Relaxed point defects in GeNb2O6 (C2/c)

Each is one defect in a periodic cell, named by the atoms that it adds and removes. Nearby atoms may have rearranged, and its site needn't be the most stable one. Unless it was free, the lattice is the bulk crystal's, which may come from another functional.

Na in place of one Ge atom (Ge7NaNb16O48, charge +1), loosely relaxed in r2SCAN:
72
Lattice="-8.3374 -2.4431 -5.5727 -8.4636 -2.4431 5.532 -8.4005 7.3293 -0.0204" pbc="T T T"
Nb -13.994 3.681 -4.652
Na -8.386 -1.164 -4.161
Nb -11.173 1.304 -3.816
O -13.076 0.36 -3.661
O -9.476 2.058 -3.366
O -14.459 2.697 -3.137
O -9.708 -2.703 -2.974
O -19.157 2.171 -2.542
O -10.724 4.63 -2.518
O -10.718 -0.205 -2.449
O -7.232 -2.073 -2.265
O -15.603 0.379 -2.289
O -12.023 2.144 -1.963
O -12.152 -2.786 -1.907
O -3.685 -0.326 -1.943
Nb -14.023 -3.704 -1.822
Nb -5.61 -1.259 -1.756
Nb -13.932 1.215 -1.84
Ge -16.833 3.989 -1.611
Ge -16.755 -0.891 -1.424
Ge -8.35 1.545 -1.333
Nb -19.602 1.163 -1.069
Nb -11.189 -1.268 -1.041
O -21.541 2.112 -0.958
Nb -11.173 3.674 -1.02
O -13.042 -0.35 -0.893
O -4.723 2.101 -0.857
O -13.085 4.584 -0.865
O -17.918 0.405 -0.587
O -9.492 2.872 -0.534
O -14.502 -2.668 -0.386
O -6.109 -0.221 -0.313
O -14.37 2.166 -0.329
O -6.034 4.598 -0.32
O -9.37 -1.914 -0.243
O -23.978 2.106 0.207
O -19.179 2.723 0.218
O -19.138 -2.224 0.302
O -10.753 0.234 0.29
O -10.695 5.166 0.321
O -15.558 4.412 0.407
O -15.67 -0.383 0.47
O -7.283 2.073 0.476
O -12.093 -2.117 0.797
O -3.707 0.344 0.832
O -20.486 0.367 0.765
O -12.018 2.783 0.837
Nb -13.985 -1.173 0.951
Nb -5.59 1.273 0.993
Nb -13.819 3.622 1.006
Ge -8.42 -2.16 1.362
Ge -16.79 0.923 1.367
Ge -8.412 3.374 1.357
Nb -19.804 3.617 1.685
Nb -11.175 1.191 1.796
Nb -11.24 6.173 1.795
O -13.152 0.34 1.895
O -21.597 2.773 1.871
O -13.161 5.243 1.906
O -9.518 2.048 2.214
O -18.093 4.446 2.289
O -14.498 -2.217 2.386
O -6.071 0.275 2.45
O -14.461 2.719 2.46
O -7.48 -1.905 2.978
O -10.752 -0.259 3.08
O -15.695 0.376 3.244
O -12.098 2.082 3.583
Nb -14.011 1.149 3.736
Ge -16.838 3.968 4.319
Nb -11.268 -1.311 4.551
O -9.633 -2.099 5.032

Na in place of one Ge atom (Ge7NaNb16O48, atomic moments summing to 0.8 μB), loosely relaxed in r2SCAN:
72
Lattice="-8.3374 -2.4431 -5.5727 -8.4636 -2.4431 5.532 -8.4005 7.3293 -0.0204" pbc="T T T"
Nb -13.973 3.708 -4.62
Na -8.367 -1.184 -4.177
Nb -11.174 1.286 -3.813
O -13.085 0.34 -3.655
O -9.484 2.053 -3.36
O -9.645 -2.782 -3.088
O -14.446 2.688 -3.131
O -10.711 -0.228 -2.481
O -19.161 2.162 -2.534
O -10.728 4.64 -2.5
O -15.618 0.372 -2.292
O -7.242 -2.069 -2.228
O -3.664 -0.326 -1.952
O -12.032 2.127 -1.959
O -12.115 -2.78 -1.928
Nb -14.002 -3.716 -1.798
Nb -5.603 -1.273 -1.788
Nb -13.951 1.213 -1.83
Ge -16.881 3.996 -1.578
Ge -16.762 -0.9 -1.422
Ge -8.339 1.537 -1.321
Nb -11.201 -1.266 -1.05
Nb -19.599 1.161 -1.057
Nb -11.186 3.659 -1.01
O -13.085 -0.335 -0.886
O -21.529 2.103 -0.932
O -4.718 2.101 -0.854
O -13.1 4.571 -0.865
O -17.915 0.392 -0.586
O -9.506 2.847 -0.529
O -14.497 -2.674 -0.364
O -9.469 -2.002 -0.413
O -6.074 -0.22 -0.334
O -14.412 2.194 -0.339
O -6.021 4.602 -0.311
O -19.187 2.69 0.244
O -19.128 -2.22 0.296
O -10.756 0.226 0.288
O -23.986 2.068 0.267
O -10.706 5.143 0.304
O -15.676 -0.39 0.476
O -7.281 2.058 0.477
O -15.627 4.479 0.492
O -12.099 -2.12 0.798
O -20.483 0.347 0.775
O -3.694 0.34 0.827
O -12.052 2.78 0.827
Nb -13.982 -1.177 0.958
Nb -5.582 1.251 0.99
Nb -13.925 3.67 0.989
Ge -8.422 -1.802 1.36
Ge -16.787 0.916 1.383
Ge -8.41 3.368 1.36
Nb -19.708 3.662 1.711
Nb -11.204 1.229 1.766
Nb -11.229 6.159 1.778
O -13.154 0.334 1.895
O -21.579 2.786 1.88
O -13.163 5.23 1.911
O -9.531 2.052 2.211
O -18.025 4.498 2.2
O -14.511 -2.215 2.392
O -6.084 0.238 2.44
O -14.455 2.689 2.447
O -10.776 -0.239 3.07
O -7.393 -2.005 3.156
O -15.701 0.372 3.258
O -12.101 2.08 3.59
Nb -14.01 1.162 3.753
Ge -16.782 3.987 4.281
Nb -11.252 -1.299 4.535
O -9.606 -2.072 4.979

W in place of one Nb atom (Ge8Nb15O48W, charge +1), loosely relaxed in r2SCAN:
72
Lattice="-8.3374 -2.4431 -5.5727 -8.4636 -2.4431 5.532 -8.4005 7.3293 -0.0204" pbc="T T T"
O -15.608 4.505 -5.087
Nb -13.946 3.695 -4.591
Ge -8.432 -1.517 -4.345
Nb -11.167 1.273 -3.794
O -13.116 0.331 -3.648
O -17.881 4.53 -3.366
O -9.493 2.058 -3.341
O -14.425 2.685 -3.127
O -10.753 -0.226 -2.482
O -19.12 2.214 -2.5
O -10.739 4.644 -2.488
O -15.64 0.37 -2.297
O -7.137 -2.037 -2.188
O -12.048 -2.778 -1.971
O -12.059 2.11 -1.97
O -3.679 -0.359 -1.923
Nb -13.963 -3.706 -1.809
W -5.534 -1.263 -1.825
Nb -13.97 1.196 -1.799
Ge -16.79 -0.92 -1.428
Ge -8.366 1.497 -1.413
Ge -16.762 3.989 -1.381
Nb -11.207 -1.262 -1.023
Nb -19.607 1.179 -1.047
Nb -11.177 3.616 -1.018
O -13.136 -0.332 -0.852
O -21.518 2.114 -0.879
O -4.725 2.091 -0.861
O -13.152 4.629 -0.929
O -17.928 0.379 -0.557
O -9.519 2.807 -0.572
O -9.524 -2.052 -0.545
O -14.447 -2.671 -0.362
O -5.986 -0.281 -0.418
O -14.458 2.236 -0.358
O -6.046 4.642 -0.324
O -19.181 -2.226 0.273
O -10.77 0.241 0.291
O -19.149 2.677 0.273
O -10.768 5.111 0.287
O -15.675 -0.397 0.486
O -7.267 2.01 0.48
O -15.697 4.499 0.5
O -12.081 -2.117 0.813
O -20.486 0.339 0.798
O -3.69 0.32 0.827
O -12.103 2.791 0.781
Nb -13.994 -1.185 0.961
Nb -5.564 1.268 0.997
Nb -14.011 3.703 0.991
Ge -16.817 0.915 1.329
Ge -8.41 -1.517 1.403
Ge -8.376 3.331 1.375
Nb -11.245 1.27 1.741
Nb -19.635 3.693 1.73
Nb -11.216 6.144 1.757
O -13.168 0.34 1.9
O -21.581 2.799 1.93
O -13.15 5.212 1.898
O -9.57 2.067 2.225
O -17.978 4.519 2.243
O -14.426 -2.254 2.445
O -6.078 0.199 2.407
O -14.499 2.688 2.439
O -10.811 -0.241 3.056
O -7.305 -2.073 3.277
O -15.695 0.356 3.257
O -12.119 2.111 3.583
Nb -14.036 1.178 3.742
Ge -16.851 3.955 4.098
Nb -11.285 -1.248 4.518
O -9.58 -2.049 5.033

W in place of one Nb atom (Ge8Nb15O48W, charge -1, atomic moments summing to 1.9 μB), loosely relaxed in r2SCAN:
72
Lattice="-8.3374 -2.4431 -5.5727 -8.4636 -2.4431 5.532 -8.4005 7.3293 -0.0204" pbc="T T T"
O -15.608 4.523 -4.949
Nb -13.973 3.674 -4.646
Ge -8.469 -1.498 -4.403
Nb -11.223 1.243 -3.815
O -13.065 0.321 -3.626
O -9.504 2.069 -3.294
O -17.867 4.539 -3.308
O -14.384 2.678 -3.102
O -10.693 -0.223 -2.463
O -19.05 2.233 -2.466
O -10.681 4.663 -2.451
O -15.653 0.362 -2.182
O -7.152 -2.022 -2.149
Nb -13.997 -3.689 -1.875
O -11.999 -2.78 -1.94
W -5.536 -1.243 -1.866
O -3.651 -0.36 -1.908
Nb -14.006 1.188 -1.86
O -12.018 2.109 -1.946
Ge -16.911 -0.938 -1.617
Ge -8.504 1.497 -1.611
Ge -16.866 3.989 -1.616
Nb -19.646 1.203 -1.059
Nb -11.244 -1.241 -1.034
Nb -11.238 3.634 -1.03
O -13.096 4.593 -0.869
O -13.094 -0.339 -0.822
O -21.482 2.117 -0.848
O -4.691 2.103 -0.835
O -9.513 -2.062 -0.524
O -17.933 0.36 -0.532
O -9.524 2.797 -0.526
O -5.935 -0.273 -0.356
O -14.408 -2.702 -0.32
O -14.414 2.214 -0.34
O -6.021 4.649 -0.308
O -19.122 -2.22 0.284
O -10.712 0.224 0.314
O -19.104 2.663 0.301
O -10.71 5.101 0.324
O -15.686 -0.397 0.602
O -7.279 2.024 0.606
O -15.696 4.516 0.594
O -12.033 -2.114 0.838
O -20.443 0.343 0.817
O -12.045 2.784 0.819
Nb -14.029 -1.212 0.918
O -3.624 0.336 0.858
Nb -5.614 1.238 0.908
Nb -14.032 3.719 0.893
Ge -8.533 -1.506 1.191
Ge -16.928 0.92 1.154
Ge -8.517 3.349 1.18
Nb -11.287 1.242 1.736
Nb -19.677 3.678 1.722
Nb -11.256 6.132 1.748
O -13.121 0.325 1.937
O -13.099 5.219 1.937
O -21.535 2.782 1.961
O -17.973 4.525 2.249
O -9.564 2.073 2.255
O -14.434 2.684 2.434
O -14.414 -2.232 2.476
O -6.033 0.223 2.461
O -10.741 -0.233 3.08
O -7.302 -2.082 3.392
O -15.714 0.367 3.371
O -12.07 2.11 3.605
Nb -14.073 1.205 3.664
Ge -16.968 3.951 3.941
Nb -11.317 -1.229 4.517
O -9.587 -2.076 5.035

W in place of one Nb atom (Ge8Nb15O48W, charge -3), loosely relaxed in r2SCAN:
72
Lattice="-8.3374 -2.4431 -5.5727 -8.4636 -2.4431 5.532 -8.4005 7.3293 -0.0204" pbc="T T T"
O -15.64 4.49 -5.105
Nb -13.899 3.644 -4.645
Ge -8.338 -1.531 -4.187
Nb -11.216 1.233 -3.714
O -13.127 0.32 -3.643
O -13.142 5.209 -3.608
O -17.853 4.509 -3.35
O -9.511 2.047 -3.324
O -14.439 2.695 -3.124
O -10.751 -0.264 -2.474
O -19.113 2.186 -2.515
O -10.733 4.638 -2.495
O -7.181 -2.018 -2.234
O -15.669 0.362 -2.239
O -12.044 -2.781 -1.968
O -12.058 2.116 -1.976
Nb -13.981 -3.684 -1.903
W -5.494 -1.214 -1.917
O -3.684 -0.382 -1.915
Nb -13.988 1.168 -1.894
Ge -16.877 -0.91 -1.537
Ge -8.402 1.514 -1.392
Ge -16.717 4.006 -1.394
Nb -11.204 -1.267 -0.964
Nb -19.632 1.213 -1.02
Nb -11.262 3.671 -0.974
O -21.528 2.117 -0.88
O -4.732 2.111 -0.864
O -13.14 4.589 -0.895
O -13.128 -0.328 -0.846
O -9.485 -2.037 -0.553
O -17.95 0.373 -0.564
O -9.521 2.831 -0.524
O -14.457 -2.708 -0.366
O -6.013 -0.26 -0.41
O -14.451 2.188 -0.365
O -6.083 4.626 -0.339
O -19.169 -2.215 0.285
O -10.742 0.235 0.29
O -19.162 2.688 0.272
O -10.759 5.143 0.292
O -15.721 -0.42 0.529
O -7.339 2.018 0.474
O -15.685 4.501 0.474
O -12.089 -2.127 0.82
O -20.499 0.333 0.78
O -3.686 0.32 0.832
O -12.085 2.774 0.791
Nb -14.029 -1.218 0.878
Nb -5.617 1.196 0.863
Nb -13.982 3.663 0.885
Ge -8.51 3.345 1.22
Ge -16.857 0.881 1.329
Ge -8.405 -1.532 1.375
Nb -11.279 1.193 1.797
Nb -19.626 3.689 1.777
Nb -11.231 6.147 1.805
O -13.168 0.336 1.909
O -13.147 5.197 1.914
O -17.981 4.53 2.143
O -9.571 2.067 2.226
O -14.445 -2.23 2.432
O -6.091 0.215 2.415
O -14.489 2.694 2.416
O -10.788 -0.255 3.056
O -7.338 -2.082 3.295
O -15.743 0.375 3.281
O -12.122 2.12 3.582
Nb -14.053 1.201 3.665
Ge -16.784 3.969 4.285
Nb -11.27 -1.21 4.613
O -9.571 -2.044 5.033

W in place of one Nb atom (Ge8Nb15O48W, charge -2, atomic moments summing to 0.9 μB), loosely relaxed in r2SCAN:
72
Lattice="-8.3374 -2.4431 -5.5727 -8.4636 -2.4431 5.532 -8.4005 7.3293 -0.0204" pbc="T T T"
O -15.615 4.516 -4.937
Nb -13.97 3.663 -4.653
Ge -8.474 -1.503 -4.418
Nb -11.241 1.232 -3.784
O -13.072 0.319 -3.604
O -13.079 5.213 -3.552
O -9.51 2.066 -3.277
O -17.866 4.537 -3.294
O -14.392 2.674 -3.091
O -10.698 -0.243 -2.455
O -19.062 2.224 -2.453
O -10.69 4.658 -2.43
O -15.667 0.363 -2.177
O -7.157 -2.018 -2.139
Nb -14.003 -3.687 -1.882
O -11.997 -2.788 -1.931
W -5.529 -1.229 -1.869
O -3.666 -0.372 -1.904
Nb -14.011 1.188 -1.865
O -12.019 2.109 -1.935
Ge -16.914 -0.936 -1.61
Ge -8.513 1.5 -1.599
Ge -16.86 3.994 -1.623
Nb -11.254 -1.243 -1.012
Nb -19.656 1.202 -1.034
Nb -11.254 3.636 -0.999
O -13.093 -0.339 -0.818
O -21.487 2.112 -0.832
O -4.711 2.093 -0.824
O -13.098 4.587 -0.844
O -9.508 -2.063 -0.51
O -17.933 0.362 -0.515
O -9.528 2.796 -0.506
O -14.417 -2.705 -0.318
O -5.95 -0.269 -0.349
O -14.422 2.203 -0.329
O -6.032 4.638 -0.3
O -19.147 -2.213 0.288
O -10.713 0.224 0.322
O -19.116 2.663 0.318
O -10.711 5.102 0.343
O -15.7 -0.4 0.6
O -7.302 2.02 0.619
O -15.695 4.509 0.601
O -12.04 -2.115 0.85
O -20.447 0.35 0.825
O -12.046 2.775 0.832
Nb -14.039 -1.225 0.911
O -3.627 0.331 0.867
Nb -5.628 1.228 0.899
Nb -14.029 3.696 0.897
Ge -8.536 -1.517 1.186
Ge -16.937 0.912 1.165
Ge -8.529 3.347 1.189
Nb -11.292 1.219 1.763
Nb -19.689 3.669 1.751
Nb -11.264 6.127 1.773
O -13.125 0.327 1.951
O -13.1 5.211 1.952
O -9.568 2.073 2.276
O -17.974 4.517 2.26
O -14.43 -2.24 2.472
O -6.041 0.219 2.467
O -14.442 2.684 2.451
O -10.737 -0.243 3.079
O -7.314 -2.086 3.395
O -15.728 0.366 3.375
O -12.069 2.105 3.621
Nb -14.078 1.201 3.668
Ge -16.969 3.943 3.936
Nb -11.32 -1.212 4.55
O -9.576 -2.089 5.044

W in place of one Nb atom (Ge8Nb15O48W, atomic moments summing to 0.9 μB), loosely relaxed in r2SCAN:
72
Lattice="-8.3374 -2.4431 -5.5727 -8.4636 -2.4431 5.532 -8.4005 7.3293 -0.0204" pbc="T T T"
O -15.596 4.532 -4.943
Nb -13.964 3.69 -4.649
Ge -8.473 -1.492 -4.408
Nb -11.215 1.244 -3.813
O -13.073 0.318 -3.618
O -13.076 5.215 -3.558
O -9.499 2.067 -3.298
O -17.863 4.537 -3.308
O -14.389 2.676 -3.121
O -10.695 -0.219 -2.455
O -19.049 2.24 -2.463
O -10.681 4.67 -2.455
O -15.638 0.357 -2.177
O -7.144 -2.028 -2.12
O -12.023 2.117 -1.954
Nb -13.997 -3.689 -1.87
O -12.006 -2.775 -1.945
W -5.549 -1.243 -1.874
O -3.653 -0.357 -1.909
Nb -14 1.189 -1.864
Ge -16.909 -0.944 -1.622
Ge -8.504 1.488 -1.607
Ge -16.891 3.975 -1.617
Nb -19.637 1.202 -1.061
Nb -11.242 -1.246 -1.033
Nb -11.233 3.64 -1.034
O -13.101 4.615 -0.86
O -13.101 -0.325 -0.82
O -21.482 2.12 -0.832
O -4.689 2.12 -0.825
O -9.51 -2.065 -0.524
O -17.929 0.359 -0.534
O -9.527 2.798 -0.531
O -5.943 -0.27 -0.37
O -14.42 2.226 -0.353
O -14.418 -2.69 -0.329
O -6.026 4.652 -0.325
O -19.126 -2.235 0.292
O -10.717 0.219 0.318
O -19.104 2.66 0.304
O -10.708 5.099 0.324
O -15.678 -0.397 0.61
O -7.28 2.025 0.604
O -15.666 4.537 0.603
O -12.041 -2.117 0.839
O -20.448 0.33 0.812
O -12.057 2.779 0.808
Nb -14.03 -1.208 0.908
O -3.635 0.324 0.853
Nb -5.618 1.236 0.916
Nb -14.029 3.711 0.91
Ge -8.526 -1.493 1.191
Ge -16.932 0.923 1.154
Ge -8.517 3.351 1.174
Nb -11.284 1.248 1.731
Nb -19.663 3.683 1.721
Nb -11.253 6.133 1.744
O -13.127 0.335 1.947
O -13.1 5.197 1.946
O -17.963 4.526 2.245
O -9.566 2.072 2.257
O -14.453 2.688 2.429
O -14.413 -2.254 2.471
O -6.042 0.215 2.45
O -10.757 -0.233 3.084
O -7.298 -2.088 3.393
O -15.692 0.347 3.375
O -12.081 2.124 3.598
Nb -14.063 1.187 3.678
Ge -16.959 3.944 3.932
Nb -11.304 -1.24 4.515
O -9.585 -2.074 5.037

Cu in place of one Ge atom (CuGe7Nb16O48, charge -1), loosely relaxed in r2SCAN:
72
Lattice="-8.3374 -2.4431 -5.5727 -8.4636 -2.4431 5.532 -8.4005 7.3293 -0.0204" pbc="T T T"
Nb -13.895 3.709 -4.618
Cu -8.342 -2.426 -4.203
Nb -11.165 1.254 -3.809
O -13.092 0.358 -3.661
O -9.494 2.075 -3.324
O -14.459 2.694 -3.161
O -9.688 -2.783 -3.013
O -10.747 -0.198 -2.475
O -19.131 2.158 -2.528
O -10.724 4.683 -2.474
O -15.643 0.396 -2.288
O -7.252 -2.104 -2.164
O -3.647 -0.317 -1.958
O -12.058 2.161 -1.969
O -12.113 -2.776 -1.921
Nb -14 -3.711 -1.769
Nb -5.612 -1.271 -1.812
Nb -13.957 1.223 -1.829
Ge -8.385 1.544 -1.389
Ge -16.872 3.979 -1.382
Ge -16.729 -0.903 -1.345
Nb -19.583 1.182 -1.051
Nb -11.212 -1.261 -1.035
Nb -11.2 3.665 -0.999
O -13.13 -0.3 -0.887
O -21.472 2.113 -0.932
O -4.724 2.106 -0.855
O -13.109 4.59 -0.85
O -9.525 2.845 -0.55
O -9.549 -2.027 -0.468
O -17.906 0.393 -0.542
O -14.481 -2.621 -0.365
O -14.441 2.241 -0.361
O -6.045 -0.211 -0.341
O -6.014 4.605 -0.318
O -23.86 2.129 0.111
O -19.139 -2.188 0.264
O -10.786 0.245 0.279
O -19.175 2.684 0.275
O -10.723 5.145 0.321
O -15.684 -0.364 0.467
O -7.281 2.071 0.508
O -15.674 4.53 0.521
O -12.108 -2.093 0.805
O -20.478 0.349 0.786
O -3.665 0.36 0.822
O -12.075 2.795 0.819
Nb -13.991 -1.175 0.974
Nb -5.596 1.257 0.976
Nb -14.006 3.717 0.968
Ge -8.4 -1.478 1.377
Ge -16.809 0.932 1.376
Ge -8.393 3.368 1.404
Nb -19.633 3.722 1.742
Nb -11.22 1.265 1.756
Nb -11.281 6.155 1.784
O -13.165 0.354 1.889
O -21.575 2.8 1.892
O -13.161 5.242 1.921
O -9.556 2.079 2.205
O -17.97 4.54 2.155
O -14.498 -2.185 2.425
O -6.048 0.244 2.447
O -14.469 2.697 2.435
O -10.799 -0.222 3.067
O -7.326 -2.012 3.166
O -15.706 0.381 3.252
O -12.101 2.097 3.595
Nb -14.01 1.174 3.745
Ge -16.778 3.98 4.064
Nb -11.229 -1.287 4.533
O -9.576 -2.097 4.905

Cu in place of one Ge atom (CuGe7Nb16O48, charge +1), loosely relaxed in r2SCAN:
72
Lattice="-8.3374 -2.4431 -5.5727 -8.4636 -2.4431 5.532 -8.4005 7.3293 -0.0204" pbc="T T T"
Nb -13.923 3.677 -4.656
Cu -8.378 -2.223 -4.172
Nb -11.161 1.291 -3.815
O -13.096 0.355 -3.665
O -9.488 2.085 -3.36
O -14.461 2.706 -3.173
O -9.776 -2.625 -2.934
O -19.119 2.192 -2.527
O -10.701 4.68 -2.487
O -10.757 -0.157 -2.442
O -7.266 -2.084 -2.333
O -15.616 0.388 -2.301
O -12.052 2.177 -1.984
O -12.168 -2.781 -1.901
O -3.673 -0.324 -1.921
Nb -14.032 -3.72 -1.762
Nb -5.616 -1.246 -1.784
Nb -13.933 1.215 -1.843
Ge -16.718 -0.898 -1.353
Ge -8.372 1.547 -1.365
Ge -16.815 4.021 -1.429
Nb -11.194 -1.275 -1.064
Nb -19.579 1.162 -1.076
O -21.477 2.117 -0.956
Nb -11.183 3.678 -1.019
O -13.056 -0.313 -0.891
O -4.721 2.091 -0.855
O -13.114 4.597 -0.876
O -17.895 0.411 -0.555
O -9.517 2.868 -0.555
O -14.469 -2.607 -0.379
O -14.418 2.215 -0.366
O -9.408 -1.951 -0.311
O -6.123 -0.244 -0.322
O -6.034 4.623 -0.339
O -23.856 2.225 0.105
O -19.158 2.715 0.247
O -19.17 -2.195 0.271
O -10.74 0.219 0.29
O -10.736 5.166 0.342
O -15.63 4.462 0.428
O -15.656 -0.349 0.457
O -7.287 2.071 0.488
O -12.078 -2.097 0.798
O -3.72 0.344 0.833
O -20.482 0.376 0.766
O -12.054 2.78 0.823
Nb -13.979 -1.156 0.966
Nb -5.607 1.256 1.004
Nb -13.87 3.641 0.984
Ge -8.422 -1.892 1.36
Ge -16.804 0.947 1.353
Ge -8.387 3.37 1.403
Nb -19.757 3.652 1.696
Nb -11.177 1.202 1.777
Nb -11.301 6.162 1.803
O -13.141 0.359 1.899
O -21.563 2.788 1.871
O -13.177 5.242 1.921
O -9.541 2.064 2.211
O -18.026 4.498 2.278
O -14.46 -2.184 2.415
O -14.456 2.709 2.441
O -6.089 0.236 2.451
O -7.457 -1.944 3.049
O -10.755 -0.275 3.075
O -15.69 0.378 3.246
O -12.085 2.087 3.588
Nb -14.008 1.145 3.736
Ge -16.854 4.015 4.12
Nb -11.261 -1.293 4.559
O -9.596 -2.103 5.094

Cu in place of one Ge atom (CuGe7Nb16O48, charge +3), loosely relaxed in r2SCAN:
72
Lattice="-8.3374 -2.4431 -5.5727 -8.4636 -2.4431 5.532 -8.4005 7.3293 -0.0204" pbc="T T T"
Nb -13.936 3.663 -4.635
Cu -8.418 -2.137 -4.135
Nb -11.164 1.28 -3.806
O -13.064 0.368 -3.687
O -9.385 2.014 -3.176
O -14.435 2.712 -3.134
O -9.8 -2.63 -2.886
O -19.115 2.173 -2.544
O -10.712 4.631 -2.532
O -10.744 -0.168 -2.43
O -7.297 -2.071 -2.349
O -15.594 0.358 -2.349
O -12.036 2.162 -1.957
O -12.189 -2.785 -1.902
O -3.684 -0.334 -1.917
Nb -14.026 -3.711 -1.792
Nb -5.66 -1.216 -1.804
Nb -13.937 1.2 -1.834
Ge -16.732 -0.914 -1.396
Ge -8.386 1.884 -1.417
Ge -16.811 4 -1.443
Nb -11.174 -1.281 -1.061
Nb -19.563 1.189 -1.063
Nb -11.281 3.736 -1.055
O -21.505 2.107 -0.96
O -13.028 -0.338 -0.897
O -4.693 2.101 -0.872
O -13.114 4.593 -0.895
O -17.911 0.381 -0.509
O -9.525 2.935 -0.47
O -14.475 -2.632 -0.392
O -6.139 -0.235 -0.334
O -14.403 2.173 -0.34
O -6.021 4.587 -0.306
O -9.347 -1.906 -0.221
O -23.905 2.172 0.158
O -19.16 2.746 0.218
O -19.163 -2.195 0.298
O -10.707 0.237 0.266
O -7.357 2.029 0.308
O -10.746 5.197 0.321
O -15.649 -0.345 0.424
O -15.584 4.421 0.384
O -12.079 -2.091 0.794
O -20.457 0.376 0.799
O -3.751 0.361 0.835
O -12.041 2.782 0.842
Nb -13.981 -1.153 0.948
Nb -5.589 1.254 0.982
Nb -13.837 3.603 1.004
Ge -16.798 0.905 1.315
Ge -8.419 -2.122 1.38
Ge -8.416 3.316 1.363
Nb -19.797 3.65 1.683
Nb -11.164 1.173 1.761
Nb -11.305 6.153 1.801
O -13.127 0.361 1.879
O -21.583 2.795 1.865
O -13.172 5.249 1.909
O -9.53 2.059 2.234
O -18.089 4.473 2.333
O -14.478 -2.171 2.409
O -6.093 0.272 2.419
O -14.467 2.741 2.478
O -7.496 -1.893 2.977
O -10.742 -0.272 3.079
O -15.653 0.425 3.16
O -12.086 2.092 3.6
Nb -13.919 1.187 3.757
Ge -16.854 3.996 4.214
Nb -11.248 -1.315 4.539
O -9.592 -2.087 5.143

Cu in place of one Ge atom (CuGe7Nb16O48, atomic moments summing to 1 μB), loosely relaxed in r2SCAN:
72
Lattice="-8.3374 -2.4431 -5.5727 -8.4636 -2.4431 5.532 -8.4005 7.3293 -0.0204" pbc="T T T"
Nb -13.86 3.692 -4.607
Cu -8.356 -2.211 -4.197
Nb -11.149 1.258 -3.796
O -13.105 0.343 -3.666
O -9.489 2.077 -3.359
O -14.451 2.701 -3.163
O -9.738 -2.707 -3.072
O -10.746 -0.186 -2.46
O -19.116 2.186 -2.525
O -10.714 4.677 -2.471
O -7.3 -2.081 -2.421
O -15.636 0.385 -2.312
O -12.065 2.153 -1.987
O -12.13 -2.778 -1.926
O -3.671 -0.33 -1.925
Nb -14.011 -3.723 -1.751
Nb -5.613 -1.271 -1.822
Nb -13.948 1.207 -1.827
Ge -16.839 4.001 -1.395
Ge -16.719 -0.906 -1.332
Ge -8.35 1.538 -1.331
Nb -19.57 1.179 -1.057
Nb -11.209 -1.277 -1.043
Nb -11.198 3.65 -1.01
O -13.116 -0.304 -0.885
O -21.457 2.119 -0.925
O -4.69 2.095 -0.857
O -13.144 4.578 -0.883
O -17.894 0.403 -0.557
O -9.539 2.837 -0.559
O -9.543 -2.047 -0.456
O -14.49 -2.608 -0.368
O -6.088 -0.231 -0.374
O -14.452 2.225 -0.369
O -6.009 4.627 -0.329
O -23.834 2.182 0.184
O -19.152 -2.212 0.277
O -10.78 0.22 0.295
O -19.135 2.691 0.279
O -10.756 5.149 0.312
O -15.677 4.533 0.443
O -15.671 -0.354 0.463
O -7.283 2.064 0.481
O -12.1 -2.104 0.805
O -3.717 0.333 0.818
O -20.462 0.35 0.775
O -12.089 2.787 0.807
Nb -13.979 -1.168 0.968
Nb -5.594 1.245 0.992
Nb -14.014 3.701 0.961
Ge -8.415 -1.489 1.372
Ge -16.794 0.938 1.384
Ge -8.377 3.358 1.435
Nb -19.633 3.708 1.733
Nb -11.221 1.261 1.751
Nb -11.319 6.133 1.775
O -13.149 0.352 1.901
O -21.533 2.79 1.89
O -13.18 5.225 1.921
O -9.559 2.07 2.203
O -9.587 -2.768 2.282
O -14.476 -2.188 2.414
O -6.073 0.223 2.439
O -14.476 2.682 2.424
O -10.784 -0.247 3.093
O -7.327 -2.044 3.178
O -15.692 0.373 3.262
O -12.091 2.103 3.589
Nb -14.003 1.167 3.745
Ge -16.818 3.99 4.074
Nb -11.238 -1.289 4.546
O -9.545 -2.094 5.147

Cu in place of one Ge atom (CuGe7Nb16O48, charge +2, atomic moments summing to 1 μB), loosely relaxed in r2SCAN:
72
Lattice="-8.3374 -2.4431 -5.5727 -8.4636 -2.4431 5.532 -8.4005 7.3293 -0.0204" pbc="T T T"
Nb -13.914 3.639 -4.657
Cu -8.373 -2.143 -4.158
Nb -11.154 1.286 -3.807
O -13.093 0.362 -3.668
O -9.486 2.083 -3.367
O -14.457 2.714 -3.158
O -9.761 -2.636 -2.966
O -19.12 2.196 -2.54
O -10.707 4.659 -2.512
O -7.301 -2.081 -2.436
O -10.748 -0.169 -2.431
O -15.609 0.385 -2.303
O -12.046 2.162 -1.987
O -12.155 -2.778 -1.892
O -3.698 -0.336 -1.901
Nb -14.018 -3.698 -1.788
Nb -5.622 -1.254 -1.775
Nb -13.933 1.205 -1.841
Ge -16.822 4.009 -1.481
Ge -8.366 1.543 -1.357
Ge -16.716 -0.895 -1.34
Nb -19.581 1.171 -1.079
Nb -11.204 -1.256 -1.037
O -21.503 2.121 -0.974
Nb -11.173 3.666 -1.04
O -13.042 -0.324 -0.886
O -4.7 2.088 -0.86
O -13.123 4.583 -0.896
O -17.903 0.423 -0.562
O -9.508 2.874 -0.563
O -14.471 -2.614 -0.39
O -14.402 2.187 -0.35
O -6.131 -0.244 -0.333
O -1.116 0.335 -0.315
O -6.048 4.62 -0.341
O -9.374 -1.918 -0.237
O -23.877 2.22 0.143
O -19.164 2.74 0.229
O -19.172 -2.209 0.279
O -10.74 0.228 0.305
O -10.747 5.173 0.314
O -15.579 4.448 0.372
O -15.662 -0.351 0.455
O -7.286 2.073 0.477
O -12.086 -2.095 0.812
O -3.727 0.34 0.837
O -20.481 0.381 0.763
O -12.033 2.781 0.825
Nb -13.987 -1.161 0.972
Nb -5.603 1.272 0.997
Nb -13.821 3.604 0.986
Ge -8.424 -2.118 1.369
Ge -16.799 0.948 1.36
Ge -8.388 3.368 1.399
Nb -19.806 3.628 1.688
Nb -11.166 1.193 1.805
Nb -11.311 6.142 1.781
O -13.144 0.359 1.903
O -21.58 2.779 1.863
O -13.173 5.242 1.906
O -9.532 2.059 2.206
O -18.085 4.494 2.343
O -14.467 -2.195 2.413
O -6.077 0.255 2.445
O -14.464 2.721 2.447
O -7.486 -1.91 2.983
O -10.751 -0.285 3.101
O -15.681 0.374 3.236
O -12.087 2.092 3.587
Nb -14.006 1.139 3.726
Ge -16.846 4.005 4.19
Nb -11.263 -1.306 4.577
